Relaxed structures from a DFT study of these cases:
- Mo vacancy in Mo5Si3 (I4/mcm)
- Si vacancy in Mo5Si3 (I4/mcm)
- interstitial Si in Mo5Si3 (I4/mcm)
- interstitial Mo in Mo5Si3 (I4/mcm)
- Mo on Si's site in Mo5Si3 (I4/mcm)
- Si on Mo's site in Mo5Si3 (I4/mcm)

They can include metastable forms and reference structures, such as a clean host or a free molecule. Learned potentials proposed many of the starting structures, and made any amorphous part.

A periodic cell (Mo119Si73), relaxed in r2SCAN:
192
Lattice="-9.6414 9.6414 0 -9.6414 -9.6414 0 0 9.6414 14.6871" pbc="T T T"
Mo -10.382 -7.481 0.002
Si -8.029 -6.431 0.007
Mo -12.301 -5.562 0.002
Mo -6.978 -4.079 0.001
Si -11.25 -3.211 0.007
Mo -13.715 -2.663 0.006
Mo -8.898 -2.16 0.002
Mo -11.798 -0.745 0.003
Mo -17.125 0.746 0.005
Si -3.207 1.611 -0.001
Mo -10.382 2.164 -0.001
Mo -15.205 2.664 0.002
Mo -6.98 5.56 0.007
Mo -8.901 7.481 0.005
Mo -9.64 -4.821 1.232
Mo -14.462 0 1.225
Si -9.64 0 1.222
Mo -4.82 -0.001 1.221
Si -14.459 4.821 1.222
Mo -9.64 4.819 1.194
Si -4.818 4.819 1.225
Si -9.643 9.643 1.224
Mo -5.561 -2.663 2.447
Mo -7.483 -0.742 2.447
Mo -11.799 0.743 2.445
Mo -2.158 0.74 2.448
Si -6.431 1.61 2.443
Mo -8.897 2.16 2.438
Mo -13.719 2.663 2.445
Mo -4.079 2.661 2.448
Si -11.25 3.211 2.441
Mo -6.981 4.075 2.439
Mo -12.301 5.564 2.437
Si -8.031 6.43 2.443
Mo -5.562 6.978 2.447
Mo -10.386 7.481 2.439
Si -12.851 8.03 2.444
Mo -7.484 8.9 2.447
Mo -12.302 -4.083 2.454
Si -8.03 -3.211 2.456
Mo -10.379 -2.159 2.453
Si -12.848 -1.613 2.453
Si -16.075 1.614 2.452
Mo -18.544 2.159 2.455
Si -1.609 3.21 2.457
Mo -16.62 4.083 2.454
Mo -9.642 4.821 3.649
Mo -9.641 -4.82 3.694
Mo -14.462 0.001 3.672
Si -9.64 0 3.671
Mo -4.821 -0.001 3.672
Si -14.462 4.822 3.672
Si -4.821 4.819 3.672
Si -9.643 9.641 3.672
Si -11.252 -3.211 4.9
Mo -8.897 -2.161 4.905
Si -6.432 -1.612 4.9
Mo -11.799 -0.742 4.897
Mo -7.483 0.74 4.895
Si -12.849 1.614 4.892
Si -3.21 1.61 4.9
Mo -10.38 2.159 4.889
Mo -15.205 2.663 4.898
Mo -5.562 2.661 4.895
Si -17.674 3.211 4.902
Si -8.032 3.21 4.887
Mo -12.304 4.083 4.89
Mo -2.661 4.075 4.904
Mo -16.623 5.564 4.906
Mo -6.981 5.559 4.889
Si -11.252 6.43 4.887
Mo -13.722 6.978 4.897
Mo -4.08 6.978 4.897
Mo -8.904 7.482 4.89
Si -6.435 8.028 4.89
Mo -11.8 8.9 4.896
Mo -7.484 10.384 4.899
Mo -10.386 11.801 4.906
Mo -9.643 -4.822 6.149
Mo -14.462 0 6.119
Si -9.64 0.002 6.119
Mo -4.822 -0.001 6.123
Si -14.465 4.821 6.122
Mo -9.643 4.82 6.112
Si -4.823 4.819 6.119
Si -9.643 9.642 6.121
Mo -10.382 -2.161 7.338
Mo -7.484 -0.745 7.348
Mo -11.799 0.746 7.339
Si -6.434 1.611 7.345
Mo -8.901 2.16 7.341
Mo -13.72 2.664 7.342
Mo -4.079 2.661 7.347
Si -11.253 3.211 7.337
Mo -16.629 4.079 7.347
Mo -6.982 4.079 7.341
Mo -12.305 5.562 7.342
Mo -2.661 5.56 7.337
Si -8.033 6.431 7.337
Mo -15.209 6.98 7.348
Mo -5.568 6.978 7.337
Mo -10.385 7.482 7.342
Si -12.852 8.028 7.346
Si -3.209 8.029 7.347
Mo -7.485 8.896 7.34
Mo -11.803 10.383 7.347
Si -6.433 11.253 7.347
Mo -8.9 11.805 7.345
Si -17.682 6.423 7.383
Si -11.249 12.854 7.377
Si -9.642 0.001 8.566
Si -14.467 4.82 8.569
Mo -9.643 4.821 8.563
Si -4.823 4.821 8.565
Mo -14.466 9.639 8.57
Si -9.641 9.64 8.567
Mo -4.821 9.641 8.568
Mo -9.644 14.455 8.662
Mo -8.928 -2.152 9.814
Mo -11.796 -0.731 9.787
Mo -7.486 0.74 9.791
Si -12.853 1.615 9.789
Mo -10.384 2.165 9.787
Mo -15.214 2.665 9.789
Mo -5.56 2.665 9.793
Si -8.029 3.208 9.789
Mo -12.301 4.081 9.787
Mo -2.67 4.1 9.807
Mo -16.616 5.536 9.819
Mo -6.985 5.562 9.786
Si -11.255 6.433 9.79
Si -1.634 6.447 9.782
Mo -13.724 6.976 9.792
Mo -4.092 6.974 9.786
Mo -8.902 7.477 9.786
Si -16.083 8.022 9.812
Si -6.436 8.032 9.789
Mo -11.799 8.902 9.794
Mo -7.488 10.388 9.788
Si -12.849 11.256 9.805
Mo -10.366 11.783 9.807
Si -8.057 12.865 9.87
Si -9.641 0.019 11.015
Si -14.445 4.82 11.016
Mo -9.641 4.821 11.015
Si -4.838 4.82 11.014
Mo -14.463 9.64 11.015
Si -9.641 9.621 11.015
Mo -4.819 9.64 11.015
Si -9.641 14.654 11.015
Mo -11.797 0.74 12.24
Si -6.429 1.615 12.242
Mo -8.899 2.165 12.244
Mo -13.723 2.665 12.237
Si -11.254 3.208 12.241
Mo -6.982 4.081 12.243
Mo -2.667 5.536 12.211
Mo -12.297 5.562 12.244
Si -17.648 6.447 12.249
Si -8.027 6.433 12.241
Mo -15.191 6.974 12.245
Mo -5.559 6.976 12.239
Mo -10.381 7.477 12.244
Mo -0.714 7.49 12.216
Si -12.847 8.032 12.242
Si -3.199 8.022 12.219
Mo -17.129 8.91 12.243
Mo -7.484 8.902 12.237
Mo -11.795 10.388 12.243
Si -6.434 11.256 12.226
Mo -8.917 11.783 12.224
Mo -13.71 12.307 12.242
Si -11.226 12.865 12.161
Mo -6.971 13.741 12.223
Mo -9.638 14.455 13.369
Si -9.641 0.001 13.464
Si -14.46 4.821 13.466
Mo -9.64 4.821 13.467
Si -4.816 4.82 13.462
Mo -14.462 9.641 13.463
Si -9.642 9.64 13.464
Mo -4.817 9.639 13.461
Si -11.242 16.064 14.648
Mo -4.074 6.98 14.682
Si -16.074 8.029 14.684
Si -6.43 8.028 14.685
Mo -2.158 8.896 14.683
Mo -7.48 10.383 14.684
Si -12.85 11.253 14.684
Mo -5.562 12.302 14.684
Si -8.034 12.854 14.654
Mo -12.295 13.72 14.684

A periodic cell (Mo121Si71), relaxed in r2SCAN:
192
Lattice="-9.6414 9.6414 0 -9.6414 -9.6414 0 0 9.6414 14.6871" pbc="T T T"
Mo -10.381 -7.483 0.002
Si -8.03 -6.432 0.005
Mo -12.3 -5.56 0.008
Mo -6.979 -4.081 0.002
Si -11.253 -3.209 0.003
Mo -13.721 -2.66 0.01
Mo -8.902 -2.162 0.008
Si -16.072 -1.607 0.007
Si -6.435 -1.611 -0.001
Mo -11.802 -0.741 0.01
Mo -17.125 0.742 0.004
Mo -7.483 0.748 0.003
Si -12.855 1.61 0.007
Si -3.21 1.615 -0.001
Mo -10.396 2.16 0.025
Mo -15.204 2.663 0.004
Mo -5.569 2.662 0.003
Mo -12.303 4.078 0.002
Mo -6.98 5.575 0.025
Mo -8.899 7.483 0.002
Mo -9.641 -4.821 1.229
Mo -14.463 0.001 1.231
Si -9.642 0 1.228
Mo -4.823 0.002 1.215
Si -14.463 4.822 1.223
Mo -9.634 4.813 1.217
Si -4.821 4.821 1.228
Si -9.643 9.643 1.223
Si -8.03 -3.207 2.448
Mo -5.561 -2.658 2.439
Mo -7.485 -0.739 2.446
Mo -2.163 0.741 2.439
Si -6.432 1.611 2.444
Mo -18.541 2.162 2.45
Mo -8.899 2.162 2.446
Mo -13.723 2.664 2.45
Mo -4.082 2.664 2.446
Si -11.256 3.209 2.447
Si -1.614 3.209 2.448
Mo -16.624 4.078 2.45
Mo -6.982 4.078 2.446
Mo -12.302 5.565 2.444
Si -8.03 6.435 2.447
Mo -10.386 7.481 2.444
Si -12.852 8.031 2.445
Mo -7.485 8.902 2.45
Mo -12.302 -4.076 2.452
Mo -10.386 -2.16 2.452
Si -12.852 -1.61 2.45
Mo -11.804 0.741 2.457
Si -16.073 1.611 2.452
Mo -5.561 6.984 2.457
Mo -9.634 -4.828 3.678
Mo -14.464 0.002 3.681
Si -9.643 0.001 3.672
Mo -4.822 0.001 3.665
Si -14.462 4.821 3.668
Mo -9.641 4.821 3.667
Si -4.822 4.822 3.672
Si -9.642 9.642 3.668
Si -11.249 -3.213 4.898
Mo -8.899 -2.159 4.893
Si -6.431 -1.607 4.889
Mo -11.806 -0.744 4.898
Mo -7.483 0.742 4.892
Si -12.851 1.615 4.896
Si -3.213 1.61 4.889
Mo -10.381 2.159 4.894
Mo -15.21 2.662 4.893
Mo -5.562 2.663 4.892
Si -17.671 3.208 4.935
Si -8.03 3.209 4.89
Mo -12.3 4.082 4.888
Mo -2.662 4.078 4.893
Mo -16.622 5.575 4.871
Mo -6.979 5.561 4.894
Si -11.253 6.433 4.893
Mo -13.721 6.981 4.885
Mo -4.076 6.985 4.898
Mo -8.902 7.479 4.888
Si -6.435 8.031 4.896
Mo -11.802 8.9 4.885
Mo -7.483 10.389 4.893
Mo -10.396 11.801 4.871
Mo -9.636 -4.826 6.132
Mo -14.487 0.025 6.131
Si -9.641 -0.002 6.117
Mo -4.822 0.002 6.115
Si -14.455 4.829 6.111
Mo -9.64 4.819 6.116
Si -4.819 4.82 6.117
Si -9.65 9.634 6.111
Si -8.032 -3.198 7.343
Mo -10.384 -2.155 7.341
Si -12.857 -1.605 7.34
Mo -7.48 -0.737 7.34
Mo -11.799 0.741 7.336
Si -6.432 1.612 7.343
Mo -8.897 2.157 7.336
Mo -13.718 2.664 7.312
Mo -4.084 2.66 7.34
Si -11.249 3.207 7.341
Si -1.623 3.211 7.343
Mo -16.599 4.138 7.344
Mo -6.977 4.077 7.336
Mo -12.297 5.558 7.339
Mo -2.666 5.564 7.341
Si -8.027 6.429 7.341
Mo -15.197 6.99 7.339
Mo -5.562 6.978 7.336
Mo -10.379 7.476 7.339
Si -12.849 8.028 7.341
Mo -7.485 8.897 7.312
Mo -11.811 10.376 7.339
Mo -8.959 11.778 7.344
Si -6.477 11.298 7.444
Si -9.641 0.001 8.566
Si -14.44 4.837 8.559
Mo -9.633 4.812 8.566
Si -4.822 4.82 8.566
Mo -14.464 9.643 8.564
Si -9.658 9.619 8.559
Mo -4.829 9.65 8.562
Mo -9.635 14.456 8.579
Mo -8.906 -2.153 9.791
Mo -11.801 -0.739 9.791
Mo -7.482 0.737 9.791
Si -12.814 1.595 9.791
Mo -10.36 2.16 9.791
Mo -15.068 2.676 9.791
Mo -5.557 2.661 9.791
Si -8.021 3.2 9.791
Mo -12.294 4.063 9.791
Mo -2.667 4.085 9.791
Mo -6.981 5.539 9.791
Mo -16.593 5.603 9.791
Si -11.244 6.423 9.791
Si -1.611 6.431 9.791
Mo -13.712 6.98 9.791
Mo -4.082 6.98 9.791
Mo -8.884 7.473 9.791
Si -16.069 8.04 9.791
Si -6.415 7.993 9.791
Mo -11.801 8.892 9.791
Mo -7.497 10.247 9.791
Si -12.861 11.248 9.791
Mo -10.424 11.772 9.791
Mo -7.896 12.717 9.791
Si -9.641 0.001 11.017
Si -14.44 4.837 11.024
Mo -9.633 4.812 11.017
Si -4.822 4.82 11.017
Mo -14.464 9.643 11.019
Si -9.658 9.619 11.024
Mo -4.829 9.65 11.02
Mo -9.635 14.456 11.004
Si -6.477 11.298 12.139
Mo -11.799 0.741 12.247
Si -6.432 1.612 12.24
Mo -8.897 2.157 12.247
Si -11.249 3.207 12.242
Mo -6.977 4.077 12.247
Mo -12.297 5.558 12.244
Mo -2.666 5.564 12.242
Si -17.673 6.444 12.24
Si -8.027 6.429 12.242
Mo -15.197 6.99 12.244
Mo -5.562 6.978 12.247
Mo -10.379 7.476 12.244
Mo -0.743 7.487 12.242
Si -12.849 8.028 12.242
Si -3.215 8.036 12.243
Mo -17.122 8.905 12.243
Mo -11.811 10.376 12.244
Mo -8.959 11.778 12.239
Mo -13.725 12.301 12.243
Si -11.264 12.852 12.24
Mo -6.958 13.779 12.239
Mo -13.718 2.664 12.271
Mo -7.485 8.897 12.271
Si -9.641 -0.002 13.466
Si -14.455 4.829 13.472
Mo -9.64 4.819 13.467
Si -4.819 4.82 13.466
Mo -14.464 9.643 13.468
Si -9.65 9.634 13.472
Mo -4.846 9.666 13.452
Mo -9.636 14.457 13.45
Si -8.029 12.85 14.648
Mo -4.076 6.985 14.685
Mo -2.165 8.897 14.685
Si -11.249 16.07 14.684

A periodic cell (Mo121Si71), relaxed in r2SCAN:
192
Lattice="-9.6414 9.6414 0 -9.6414 -9.6414 0 0 9.6414 14.6871" pbc="T T T"
Mo -10.378 -7.473 0.024
Si -8.022 -6.426 0.017
Mo -12.305 -5.56 0.005
Mo -6.977 -4.074 0.006
Mo -13.715 -2.665 0.006
Mo -4.081 -2.664 0.005
Mo -8.899 -2.156 0.003
Si -16.067 -1.62 0.017
Mo -11.798 -0.742 0.003
Mo -2.168 -0.737 0.024
Mo -17.115 0.737 0.024
Mo -7.485 0.742 0.003
Si -3.216 1.62 0.017
Mo -10.384 2.156 0.003
Mo -15.202 2.664 0.005
Mo -5.568 2.665 0.006
Mo -12.306 4.074 0.006
Mo -6.978 5.56 0.005
Si -11.261 6.426 0.017
Mo -8.905 7.473 0.024
Mo -9.641 -4.816 1.226
Mo -14.457 0 1.226
Si -9.641 0 1.223
Mo -4.826 0 1.226
Si -14.462 4.821 1.228
Mo -9.642 4.816 1.226
Si -4.821 4.821 1.228
Si -9.641 9.641 1.24
Si -8.029 -3.208 2.447
Mo -10.383 -2.159 2.449
Si -12.85 -1.613 2.447
Mo -7.483 -0.742 2.449
Mo -11.8 0.742 2.449
Si -16.073 1.613 2.448
Si -6.433 1.613 2.447
Mo -8.9 2.159 2.449
Si -11.254 3.208 2.447
Si -1.613 3.21 2.448
Si -8.028 6.431 2.448
Si -12.852 8.028 2.448
Mo -12.302 -4.078 2.452
Mo -5.563 -2.661 2.452
Mo -2.162 0.742 2.461
Mo -18.54 2.162 2.461
Mo -13.72 2.661 2.452
Mo -4.08 2.662 2.45
Mo -16.621 4.08 2.45
Mo -6.98 4.078 2.452
Mo -12.304 5.561 2.45
Mo -5.561 6.979 2.45
Mo -10.384 7.48 2.461
Mo -7.48 8.899 2.461
Mo -9.643 -4.821 3.672
Mo -14.462 0.002 3.672
Si -9.641 0 3.666
Mo -4.821 -0.002 3.672
Si -14.462 4.821 3.672
Mo -9.64 4.821 3.672
Si -4.821 4.821 3.672
Si -9.641 9.641 3.678
Si -11.254 -3.21 4.896
Mo -8.899 -2.162 4.882
Si -6.431 -1.613 4.896
Mo -11.803 -0.742 4.882
Mo -7.48 0.742 4.882
Si -12.852 1.613 4.896
Si -3.208 1.613 4.897
Mo -10.384 2.162 4.882
Mo -15.205 2.661 4.892
Mo -5.561 2.662 4.893
Si -17.67 3.208 4.897
Si -8.028 3.21 4.896
Mo -12.304 4.08 4.893
Mo -2.661 4.078 4.892
Mo -16.621 5.561 4.893
Mo -6.98 5.563 4.892
Si -11.254 6.433 4.897
Mo -13.72 6.98 4.892
Mo -4.08 6.979 4.893
Mo -8.9 7.483 4.895
Si -6.433 8.029 4.897
Mo -11.8 8.9 4.895
Mo -7.483 10.383 4.895
Mo -10.383 11.8 4.895
Mo -9.641 -4.826 6.117
Mo -14.467 0 6.117
Si -9.641 0 6.103
Mo -4.816 0 6.117
Si -14.462 4.821 6.116
Mo -9.642 4.826 6.117
Si -4.821 4.821 6.116
Si -9.641 9.641 6.12
Mo -10.378 -2.168 7.319
Mo -7.473 -0.737 7.319
Mo -11.809 0.737 7.319
Si -6.426 1.62 7.326
Mo -8.905 2.168 7.319
Mo -13.723 2.664 7.338
Mo -4.074 2.665 7.337
Si -11.261 3.216 7.326
Mo -16.618 4.074 7.337
Mo -6.978 4.081 7.338
Mo -12.306 5.568 7.337
Mo -2.664 5.56 7.338
Si -17.663 6.426 7.326
Si -8.031 6.433 7.347
Mo -15.202 6.978 7.338
Mo -5.568 6.977 7.337
Mo -10.384 7.485 7.34
Si -12.85 8.031 7.347
Si -3.216 8.022 7.326
Mo -7.485 8.899 7.34
Mo -11.798 10.384 7.34
Si -6.433 11.252 7.347
Mo -8.899 11.798 7.34
Si -11.252 12.85 7.347
Si -9.641 0 8.523
Si -14.462 4.821 8.563
Mo -9.642 4.827 8.564
Si -4.821 4.821 8.563
Mo -14.456 9.642 8.564
Si -9.641 9.641 8.567
Mo -4.827 9.64 8.564
Mo -9.64 14.456 8.564
Mo -8.909 -2.199 9.756
Mo -11.84 -0.732 9.756
Mo -7.443 0.732 9.756
Si -12.848 1.617 9.791
Mo -10.374 2.199 9.756
Mo -15.197 2.662 9.79
Mo -5.55 2.674 9.783
Si -8.024 3.206 9.791
Mo -12.316 4.091 9.783
Mo -2.662 4.086 9.79
Mo -16.609 5.55 9.783
Mo -6.979 5.556 9.79
Si -11.257 6.436 9.791
Si -1.617 6.435 9.791
Mo -13.727 6.979 9.79
Mo -4.091 6.967 9.783
Mo -8.905 7.485 9.789
Si -16.077 8.024 9.791
Si -6.436 8.026 9.791
Mo -11.798 8.905 9.789
Mo -7.485 10.378 9.789
Si -12.847 11.257 9.791
Mo -10.378 11.798 9.789
Si -8.026 12.847 9.791
Mo -9.641 0 11.015
Si -14.462 4.821 11.015
Mo -9.641 4.829 11.015
Si -4.821 4.821 11.015
Mo -14.454 9.641 11.015
Si -9.641 9.641 11.015
Mo -4.829 9.641 11.015
Mo -9.641 14.454 11.015
Si -6.435 1.617 12.24
Mo -13.732 2.674 12.247
Si -11.259 3.206 12.24
Mo -6.967 4.091 12.247
Mo -12.304 5.556 12.241
Mo -2.674 5.55 12.247
Si -17.666 6.435 12.24
Si -8.026 6.436 12.24
Mo -15.192 6.967 12.247
Mo -5.556 6.979 12.241
Mo -10.378 7.485 12.242
Si -12.847 8.026 12.24
Si -3.206 8.024 12.24
Mo -7.485 8.905 12.242
Mo -11.798 10.378 12.242
Si -6.436 11.257 12.24
Mo -8.905 11.798 12.242
Mo -13.727 12.304 12.241
Si -11.257 12.847 12.24
Mo -6.979 13.727 12.241
Mo -11.84 0.732 12.275
Mo -8.909 2.199 12.275
Mo -0.732 7.443 12.275
Mo -17.084 8.909 12.275
Si -9.641 0 13.507
Si -14.462 4.821 13.468
Mo -9.64 4.827 13.466
Si -4.821 4.821 13.468
Mo -14.456 9.64 13.466
Si -9.641 9.641 13.464
Mo -4.827 9.642 13.466
Mo -9.642 14.456 13.466
Si -11.252 6.433 14.684
Si -6.433 8.031 14.684
Si -12.85 11.252 14.684
Si -8.031 12.85 14.684
